Relaxed structures from a DFT study of Al(CH3)2ClI adsorbed on Al-terminated θ-CuAl2(001) precovered with 8.2 Cl per nm²

They can include metastable forms and reference structures, such as a clean host or a free molecule. Learned potentials proposed many of the starting structures, and made any amorphous part.

A slab (Al65C2Cl13Cu24H6I), relaxed in rev-vdW-DF2 with the first 48 atoms held:
111
Lattice="12.0884 0 0 0 12.0884 0 0 0 27.5" pbc="T T F"
Al 3.979 0.957 6
Al 10.023 0.957 6
Al 0.957 2.065 6
Al 7.001 2.065 6
Al 5.088 3.979 6
Al 11.132 3.979 6
Al 2.065 5.088 6
Al 8.11 5.088 6
Al 3.979 7.001 6
Al 10.023 7.001 6
Al 0.957 8.11 6
Al 7.001 8.11 6
Al 5.088 10.023 6
Al 11.132 10.023 6
Al 2.065 11.132 6
Al 8.11 11.132 6
Cu 0 0 7.218
Cu 6.044 0 7.218
Cu 3.022 3.022 7.218
Cu 9.066 3.022 7.218
Cu 0 6.044 7.218
Cu 6.044 6.044 7.218
Cu 3.022 9.066 7.218
Cu 9.066 9.066 7.218
Al 2.065 0.957 8.435
Al 8.11 0.957 8.435
Al 5.088 2.065 8.435
Al 11.132 2.065 8.435
Al 0.957 3.979 8.435
Al 7.001 3.979 8.435
Al 3.979 5.088 8.435
Al 10.023 5.088 8.435
Al 2.065 7.001 8.435
Al 8.11 7.001 8.435
Al 5.088 8.11 8.435
Al 11.132 8.11 8.435
Al 0.957 10.023 8.435
Al 7.001 10.023 8.435
Al 3.979 11.132 8.435
Al 10.023 11.132 8.435
Cu 0 0 9.653
Cu 6.044 0 9.653
Cu 3.022 3.022 9.653
Cu 9.066 3.022 9.653
Cu 0 6.044 9.653
Cu 6.044 6.044 9.653
Cu 3.022 9.066 9.653
Cu 9.066 9.066 9.653
Al 8.164 5.146 10.66
Al 3.963 0.936 10.758
Al 9.975 0.982 10.791
Al 2.106 5.083 10.843
Al 0.926 8.111 10.777
Al 6.959 8.128 10.81
Al 0.957 2.079 10.892
Al 5.117 3.977 10.901
Al 11.157 4.008 10.915
Al 3.981 7.019 10.883
Al 10.04 7.01 10.873
Al 5.051 10.024 10.881
Al 11.1 10.011 10.863
Al 2.043 11.131 10.855
Al 8.074 11.144 10.903
Al 7.037 2.059 11.004
Cu 11.967 0.022 12.071
Cu 9.115 3.105 12.093
Cu 6.022 6.088 12.073
Cu 2.916 9.016 12.124
Cu 8.978 9.051 12.077
Cu 5.985 0.01 12.18
Cu 3.102 2.984 12.167
Cu 0.033 6.052 12.201
Al 1.951 0.758 13.218
Al 7.419 4.444 13.169
Al 1.157 4.119 13.303
Al 4.952 8.135 13.35
Al 10.968 8.258 13.311
Al 6.923 9.9 13.252
Al 0.893 10.167 13.261
Al 3.973 10.92 13.336
Al 9.993 11.014 13.26
Al 10.049 5.192 13.374
Al 7.982 7.149 13.395
Al 4.521 1.486 13.538
Al 10.443 1.61 13.478
Al 4.408 4.781 13.648
Al 1.482 7.548 13.557
Al 7.875 0.578 13.699
Cl 0.087 2.485 14.718
Cl 6.196 3.856 14.964
Cl 4.487 6.699 15.04
Cl 2.523 4.381 15.135
Cl 10.467 9.712 15.178
Cl 1.299 11.43 15.166
Cl 4.269 9.909 15.3
Cl 7.356 11.005 15.271
Cl 8.909 1.826 15.374
Cl 10.497 5.205 15.491
Cl 7.723 7.544 15.513
Cl 4.524 1.25 15.746
Cl 1.314 7.611 15.696
H 1.441 2.667 17.421
H 1.536 0.899 17.676
C 1.858 1.878 18.063
Al 3.804 1.994 18.236
I 4.717 4.377 18.336
H 4.66 11.692 18.631
H 6.021 0.755 18.673
C 4.971 0.606 18.966
H 1.402 2.002 19.059
H 4.934 0.616 20.067

A slab (Al65C2Cl13Cu24H6I), relaxed in rev-vdW-DF2 with the first 48 atoms held:
111
Lattice="12.0884 0 0 0 12.0884 0 0 0 27.5" pbc="T T F"
Al 3.979 0.957 6
Al 10.023 0.957 6
Al 0.957 2.065 6
Al 7.001 2.065 6
Al 5.088 3.979 6
Al 11.132 3.979 6
Al 2.065 5.088 6
Al 8.11 5.088 6
Al 3.979 7.001 6
Al 10.023 7.001 6
Al 0.957 8.11 6
Al 7.001 8.11 6
Al 5.088 10.023 6
Al 11.132 10.023 6
Al 2.065 11.132 6
Al 8.11 11.132 6
Cu 0 0 7.218
Cu 6.044 0 7.218
Cu 3.022 3.022 7.218
Cu 9.066 3.022 7.218
Cu 0 6.044 7.218
Cu 6.044 6.044 7.218
Cu 3.022 9.066 7.218
Cu 9.066 9.066 7.218
Al 2.065 0.957 8.435
Al 8.11 0.957 8.435
Al 5.088 2.065 8.435
Al 11.132 2.065 8.435
Al 0.957 3.979 8.435
Al 7.001 3.979 8.435
Al 3.979 5.088 8.435
Al 10.023 5.088 8.435
Al 2.065 7.001 8.435
Al 8.11 7.001 8.435
Al 5.088 8.11 8.435
Al 11.132 8.11 8.435
Al 0.957 10.023 8.435
Al 7.001 10.023 8.435
Al 3.979 11.132 8.435
Al 10.023 11.132 8.435
Cu 0 0 9.653
Cu 6.044 0 9.653
Cu 3.022 3.022 9.653
Cu 9.066 3.022 9.653
Cu 0 6.044 9.653
Cu 6.044 6.044 9.653
Cu 3.022 9.066 9.653
Cu 9.066 9.066 9.653
Al 8.194 11.24 10.698
Al 3.982 0.995 10.834
Al 6.975 2.113 10.75
Al 11.151 3.916 10.774
Al 5.077 3.999 10.849
Al 2.088 5.095 10.765
Al 9.965 6.917 10.75
Al 3.984 7.01 10.836
Al 6.969 8.168 10.829
Al 2.111 11.152 10.835
Al 0.966 2.051 10.92
Al 8.085 5.101 10.855
Al 0.964 8.145 10.858
Al 5.115 10.073 10.908
Al 11.135 10.055 10.897
Al 10.123 1.066 11.045
Cu 6.061 0.125 12.03
Cu 8.955 3.089 12.087
Cu 0.072 5.972 12.129
Cu 6.079 6.096 12.073
Cu 3.12 9.112 12.127
Cu 3.002 3.08 12.153
Cu 9.008 9.123 12.161
Cu 0.092 12.039 12.214
Al 11.107 8.08 12.869
Al 6.857 3.925 13.14
Al 2.25 0.973 13.223
Al 2.264 7.07 13.192
Al 8.015 7.154 13.229
Al 9.871 11.258 13.177
Al 4.977 1.957 13.313
Al 10.444 4.624 13.292
Al 4.205 5.017 13.314
Al 7.25 10.522 13.277
Al 4.133 11.161 13.317
Al 7.947 1.168 13.362
Al 4.994 7.91 13.447
Al 1.534 4.537 13.546
Al 1.419 10.25 13.528
Al 11.59 1.169 14.204
Cl 9.369 5.985 14.792
Cl 12.022 8.629 14.809
Cl 10.686 3.076 15.045
Cl 5.643 10.58 15.009
Cl 6.804 7.768 15.054
Cl 5.64 4.617 15.156
Cl 3.572 7.532 15.237
Cl 1.377 1.581 15.329
Cl 4.468 1.561 15.396
Cl 2.303 10.592 15.524
Cl 10.66 11.666 15.463
Cl 7.764 1.577 15.584
Cl 1.391 4.897 15.678
I 8.276 10.091 17.604
Al 7.896 0.538 17.943
H 10.407 1.206 17.939
H 5.325 0.324 18.017
H 9.376 2.606 18.331
H 5.816 1.999 18.369
C 6.077 0.941 18.529
C 9.504 1.521 18.481
H 5.992 0.736 19.609
H 9.696 1.358 19.555

A slab (Al65C2Cl13Cu24H6I), relaxed in rev-vdW-DF2 with the first 48 atoms held:
111
Lattice="12.0884 0 0 0 12.0884 0 0 0 27.5" pbc="T T F"
Al 3.979 0.957 6
Al 10.023 0.957 6
Al 0.957 2.065 6
Al 7.001 2.065 6
Al 5.088 3.979 6
Al 11.132 3.979 6
Al 2.065 5.088 6
Al 8.11 5.088 6
Al 3.979 7.001 6
Al 10.023 7.001 6
Al 0.957 8.11 6
Al 7.001 8.11 6
Al 5.088 10.023 6
Al 11.132 10.023 6
Al 2.065 11.132 6
Al 8.11 11.132 6
Cu 0 0 7.218
Cu 6.044 0 7.218
Cu 3.022 3.022 7.218
Cu 9.066 3.022 7.218
Cu 0 6.044 7.218
Cu 6.044 6.044 7.218
Cu 3.022 9.066 7.218
Cu 9.066 9.066 7.218
Al 2.065 0.957 8.435
Al 8.11 0.957 8.435
Al 5.088 2.065 8.435
Al 11.132 2.065 8.435
Al 0.957 3.979 8.435
Al 7.001 3.979 8.435
Al 3.979 5.088 8.435
Al 10.023 5.088 8.435
Al 2.065 7.001 8.435
Al 8.11 7.001 8.435
Al 5.088 8.11 8.435
Al 11.132 8.11 8.435
Al 0.957 10.023 8.435
Al 7.001 10.023 8.435
Al 3.979 11.132 8.435
Al 10.023 11.132 8.435
Cu 0 0 9.653
Cu 6.044 0 9.653
Cu 3.022 3.022 9.653
Cu 9.066 3.022 9.653
Cu 0 6.044 9.653
Cu 6.044 6.044 9.653
Cu 3.022 9.066 9.653
Cu 9.066 9.066 9.653
Al 8.162 5.144 10.662
Al 3.958 0.933 10.754
Al 9.976 0.981 10.792
Al 2.107 5.086 10.839
Al 0.927 8.112 10.778
Al 6.959 8.127 10.814
Al 0.955 2.081 10.889
Al 5.115 3.977 10.901
Al 11.155 4.009 10.919
Al 3.983 7.021 10.888
Al 10.039 7.008 10.876
Al 5.053 10.024 10.881
Al 11.102 10.013 10.863
Al 2.042 11.129 10.855
Al 8.076 11.143 10.901
Al 7.035 2.064 10.998
Cu 11.974 0.025 12.072
Cu 9.114 3.098 12.097
Cu 6.022 6.087 12.078
Cu 2.92 9.019 12.126
Cu 8.981 9.051 12.076
Cu 5.991 0.011 12.174
Cu 3.099 2.984 12.162
Cu 0.035 6.056 12.201
Al 1.967 0.766 13.211
Al 7.42 4.442 13.173
Al 1.167 4.128 13.303
Al 10.973 8.266 13.308
Al 6.93 9.908 13.255
Al 0.901 10.178 13.273
Al 3.978 10.933 13.329
Al 9.998 11.018 13.255
Al 10.049 5.19 13.372
Al 7.986 7.149 13.396
Al 4.954 8.144 13.358
Al 4.559 1.511 13.517
Al 10.475 1.62 13.474
Al 4.404 4.79 13.648
Al 1.483 7.554 13.557
Al 7.899 0.6 13.667
Cl 0.113 2.497 14.727
Cl 6.187 3.812 14.958
Cl 2.527 4.412 15.13
Cl 4.522 6.702 15.053
Cl 10.472 9.725 15.176
Cl 1.306 11.445 15.169
Cl 4.279 9.921 15.294
Cl 7.355 11.039 15.259
Cl 8.956 1.825 15.362
Cl 10.504 5.215 15.487
Cl 7.743 7.564 15.511
Cl 4.32 1.29 15.716
Cl 1.334 7.628 15.697
H 7.211 1.608 17.808
H 6.491 0.008 18.143
H 2.148 1.453 18.25
Al 4.693 1.842 18.302
I 4.622 4.396 18.336
C 6.484 1.071 18.436
H 3.008 11.99 18.442
C 3.002 0.961 18.741
H 6.849 1.132 19.474
H 2.819 1 19.828

A slab (Al65C2Cl13Cu24H6I), relaxed in rev-vdW-DF2 with the first 48 atoms held:
111
Lattice="12.0884 0 0 0 12.0884 0 0 0 27.5" pbc="T T F"
Al 3.979 0.957 6
Al 10.023 0.957 6
Al 0.957 2.065 6
Al 7.001 2.065 6
Al 5.088 3.979 6
Al 11.132 3.979 6
Al 2.065 5.088 6
Al 8.11 5.088 6
Al 3.979 7.001 6
Al 10.023 7.001 6
Al 0.957 8.11 6
Al 7.001 8.11 6
Al 5.088 10.023 6
Al 11.132 10.023 6
Al 2.065 11.132 6
Al 8.11 11.132 6
Cu 0 0 7.218
Cu 6.044 0 7.218
Cu 3.022 3.022 7.218
Cu 9.066 3.022 7.218
Cu 0 6.044 7.218
Cu 6.044 6.044 7.218
Cu 3.022 9.066 7.218
Cu 9.066 9.066 7.218
Al 2.065 0.957 8.435
Al 8.11 0.957 8.435
Al 5.088 2.065 8.435
Al 11.132 2.065 8.435
Al 0.957 3.979 8.435
Al 7.001 3.979 8.435
Al 3.979 5.088 8.435
Al 10.023 5.088 8.435
Al 2.065 7.001 8.435
Al 8.11 7.001 8.435
Al 5.088 8.11 8.435
Al 11.132 8.11 8.435
Al 0.957 10.023 8.435
Al 7.001 10.023 8.435
Al 3.979 11.132 8.435
Al 10.023 11.132 8.435
Cu 0 0 9.653
Cu 6.044 0 9.653
Cu 3.022 3.022 9.653
Cu 9.066 3.022 9.653
Cu 0 6.044 9.653
Cu 6.044 6.044 9.653
Cu 3.022 9.066 9.653
Cu 9.066 9.066 9.653
Al 10.01 0.935 10.681
Al 8.171 5.12 10.738
Al 3.984 0.991 10.844
Al 11.156 3.911 10.762
Al 2.066 5.064 10.807
Al 6.981 8.156 10.756
Al 11.101 10.012 10.809
Al 2.089 11.161 10.841
Al 6.964 2.089 10.865
Al 5.076 4.022 10.875
Al 3.994 6.991 10.905
Al 10.052 7.012 10.905
Al 0.913 8.102 10.88
Al 5.072 10.051 10.859
Al 8.105 11.143 10.879
Al 0.987 2.028 10.968
Cu 3.025 9.041 12.046
Cu 9.009 2.925 12.061
Cu 6.13 6.136 12.076
Cu 12.08 12.021 12.119
Cu 6.04 0.09 12.155
Cu 3.046 3.026 12.245
Cu 12.083 5.942 12.216
Cu 9.025 9.054 12.183
Al 6.889 10.052 13.122
Al 7.341 4.33 13.208
Al 0.901 9.885 13.155
Al 3.894 11.058 13.245
Al 10.477 1.362 13.285
Al 4.211 5.207 13.333
Al 2.007 7.202 13.334
Al 1.974 0.872 13.371
Al 10.484 4.448 13.369
Al 10.953 7.953 13.37
Al 7.557 7.512 13.538
Al 4.668 1.598 13.6
Al 1.589 4.548 13.588
Al 4.882 8.292 13.569
Al 10.301 10.786 13.56
Al 7.928 0.736 13.719
Cl 11.307 2.82 14.829
Cl 5.741 3.897 14.773
Cl 8.833 5.02 14.851
Cl 1.519 8.671 15.121
Cl 7.417 10.976 15.13
Cl 4.274 6.76 15.204
Cl 4.385 10.016 15.218
Cl 10.782 7.296 15.422
Cl 1.483 0.701 15.466
Cl 4.748 1.145 15.713
Cl 1.746 4.528 15.744
Cl 7.399 7.72 15.691
Cl 8.181 1.879 15.793
I 10.707 10.815 16.271
Al 9.106 0.591 17.545
H 11.19 2.124 17.708
H 6.67 0.023 18.117
H 7.644 10.628 18.148
C 10.373 1.822 18.378
C 7.649 11.697 18.403
H 9.858 2.737 18.715
H 10.827 1.355 19.266
H 7.744 11.783 19.497

A slab (Al65C2Cl13Cu24H6I), relaxed in rev-vdW-DF2 with the first 48 atoms held:
111
Lattice="12.0884 0 0 0 12.0884 0 0 0 27.5" pbc="T T F"
Al 3.979 0.957 6
Al 10.023 0.957 6
Al 0.957 2.065 6
Al 7.001 2.065 6
Al 5.088 3.979 6
Al 11.132 3.979 6
Al 2.065 5.088 6
Al 8.11 5.088 6
Al 3.979 7.001 6
Al 10.023 7.001 6
Al 0.957 8.11 6
Al 7.001 8.11 6
Al 5.088 10.023 6
Al 11.132 10.023 6
Al 2.065 11.132 6
Al 8.11 11.132 6
Cu 0 0 7.218
Cu 6.044 0 7.218
Cu 3.022 3.022 7.218
Cu 9.066 3.022 7.218
Cu 0 6.044 7.218
Cu 6.044 6.044 7.218
Cu 3.022 9.066 7.218
Cu 9.066 9.066 7.218
Al 2.065 0.957 8.435
Al 8.11 0.957 8.435
Al 5.088 2.065 8.435
Al 11.132 2.065 8.435
Al 0.957 3.979 8.435
Al 7.001 3.979 8.435
Al 3.979 5.088 8.435
Al 10.023 5.088 8.435
Al 2.065 7.001 8.435
Al 8.11 7.001 8.435
Al 5.088 8.11 8.435
Al 11.132 8.11 8.435
Al 0.957 10.023 8.435
Al 7.001 10.023 8.435
Al 3.979 11.132 8.435
Al 10.023 11.132 8.435
Cu 0 0 9.653
Cu 6.044 0 9.653
Cu 3.022 3.022 9.653
Cu 9.066 3.022 9.653
Cu 0 6.044 9.653
Cu 6.044 6.044 9.653
Cu 3.022 9.066 9.653
Cu 9.066 9.066 9.653
Al 9.971 0.91 10.69
Al 2.135 11.219 10.657
Al 6.966 2.057 10.825
Al 11.153 3.938 10.773
Al 2.061 5.079 10.8
Al 8.129 5.119 10.842
Al 7.033 8.127 10.834
Al 5.114 10.027 10.839
Al 3.997 1.001 10.886
Al 0.965 2.055 10.924
Al 5.096 3.988 10.878
Al 3.979 6.998 10.854
Al 10.065 7.017 10.933
Al 0.924 8.143 10.872
Al 8.091 11.092 10.939
Al 11.109 10.043 10.951
Cu 8.967 2.986 12.037
Cu 3.049 9.117 12.006
Cu 6.017 0.021 12.11
Cu 11.997 0.059 12.127
Cu 6.064 6.14 12.095
Cu 3.015 3.02 12.193
Cu 0.03 6.016 12.247
Cu 9.111 9.018 12.347
Al 1.301 10.415 13.073
Al 6.954 4.045 13.23
Al 2.243 7.075 13.156
Al 6.886 10.056 13.244
Al 10.484 1.592 13.286
Al 5.032 1.963 13.343
Al 10.366 4.609 13.291
Al 4.206 5.045 13.334
Al 4.95 8.208 13.339
Al 3.983 11.126 13.344
Al 1.991 1.012 13.397
Al 10 11.086 13.508
Al 1.542 4.47 13.565
Al 7.612 7.39 13.604
Al 10.941 7.781 13.626
Al 7.833 0.982 13.661
Cl 8.591 5.176 14.658
Cl 0.714 9.068 14.734
Cl 11.181 3.082 14.876
Cl 3.662 7.347 15.089
Cl 5.465 4.634 15.184
Cl 7.22 11.153 15.172
Cl 4.694 1.542 15.426
Cl 4.018 10.44 15.41
Cl 1.424 1.005 15.476
Cl 1.762 4.631 15.703
Cl 10.681 7.108 15.677
Cl 7.126 7.814 15.688
Cl 8.075 2.086 15.765
I 10.527 11.079 16.236
Al 8.931 0.808 17.555
H 11.038 2.31 17.742
H 6.475 0.177 17.989
H 7.516 10.858 18.273
C 10.214 2.01 18.406
C 7.446 11.948 18.399
H 9.711 2.927 18.755
H 10.659 1.525 19.29
H 7.443 0.075 19.48

A slab (Al64Cl12Cu24), relaxed in rev-vdW-DF2 with the first 48 atoms held:
100
Lattice="12.0884 0 0 0 12.0884 0 0 0 27.5" pbc="T T F"
Al 3.979 0.957 6
Al 10.023 0.957 6
Al 0.957 2.065 6
Al 7.001 2.065 6
Al 5.088 3.979 6
Al 11.132 3.979 6
Al 2.065 5.088 6
Al 8.11 5.088 6
Al 3.979 7.001 6
Al 10.023 7.001 6
Al 0.957 8.11 6
Al 7.001 8.11 6
Al 5.088 10.023 6
Al 11.132 10.023 6
Al 2.065 11.132 6
Al 8.11 11.132 6
Cu 0 0 7.218
Cu 6.044 0 7.218
Cu 3.022 3.022 7.218
Cu 9.066 3.022 7.218
Cu 0 6.044 7.218
Cu 6.044 6.044 7.218
Cu 3.022 9.066 7.218
Cu 9.066 9.066 7.218
Al 2.065 0.957 8.435
Al 8.11 0.957 8.435
Al 5.088 2.065 8.435
Al 11.132 2.065 8.435
Al 0.957 3.979 8.435
Al 7.001 3.979 8.435
Al 3.979 5.088 8.435
Al 10.023 5.088 8.435
Al 2.065 7.001 8.435
Al 8.11 7.001 8.435
Al 5.088 8.11 8.435
Al 11.132 8.11 8.435
Al 0.957 10.023 8.435
Al 7.001 10.023 8.435
Al 3.979 11.132 8.435
Al 10.023 11.132 8.435
Cu 0 0 9.653
Cu 6.044 0 9.653
Cu 3.022 3.022 9.653
Cu 9.066 3.022 9.653
Cu 0 6.044 9.653
Cu 6.044 6.044 9.653
Cu 3.022 9.066 9.653
Cu 9.066 9.066 9.653
Al 9.989 0.903 10.685
Al 8.168 5.099 10.746
Al 11.173 9.965 10.735
Al 11.144 3.942 10.765
Al 2.066 5.097 10.799
Al 6.965 8.143 10.765
Al 3.94 0.994 10.85
Al 0.968 2.082 10.914
Al 6.962 2.1 10.86
Al 5.098 4.006 10.901
Al 4.011 7.024 10.906
Al 10.045 7.016 10.933
Al 0.946 8.084 10.895
Al 5.066 10.04 10.863
Al 2.058 11.123 10.896
Al 8.064 11.106 10.873
Cu 0.021 12.084 12.035
Cu 5.958 0.082 12.126
Cu 9.078 2.933 12.087
Cu 6.164 6.103 12.126
Cu 8.961 9.023 12.137
Cu 3.002 9.07 12.106
Cu 3.007 3.072 12.222
Cu 12.02 6.005 12.249
Al 4 5.32 13.142
Al 10.181 10.918 13.095
Al 8.084 0.747 13.176
Al 3.974 11.076 13.248
Al 2.034 0.814 13.293
Al 10.639 1.434 13.287
Al 7.475 4.389 13.28
Al 1.941 7.191 13.322
Al 6.922 10.189 13.309
Al 10.544 4.398 13.446
Al 10.998 8.174 13.379
Al 4.744 1.814 13.515
Al 0.947 10.024 13.451
Al 1.473 4.513 13.579
Al 7.544 7.599 13.567
Al 4.879 8.255 13.604
Cl 6.34 3.16 14.789
Cl 8.999 5.168 14.94
Cl 11.201 2.627 15.082
Cl 4.509 6.435 15.154
Cl 7.571 11.546 15.159
Cl 1.128 11.568 15.208
Cl 1.684 8.222 15.279
Cl 4.469 10.028 15.26
Cl 3.838 1.426 15.5
Cl 10.588 7.962 15.484
Cl 1.625 4.522 15.729
Cl 7.35 7.905 15.712
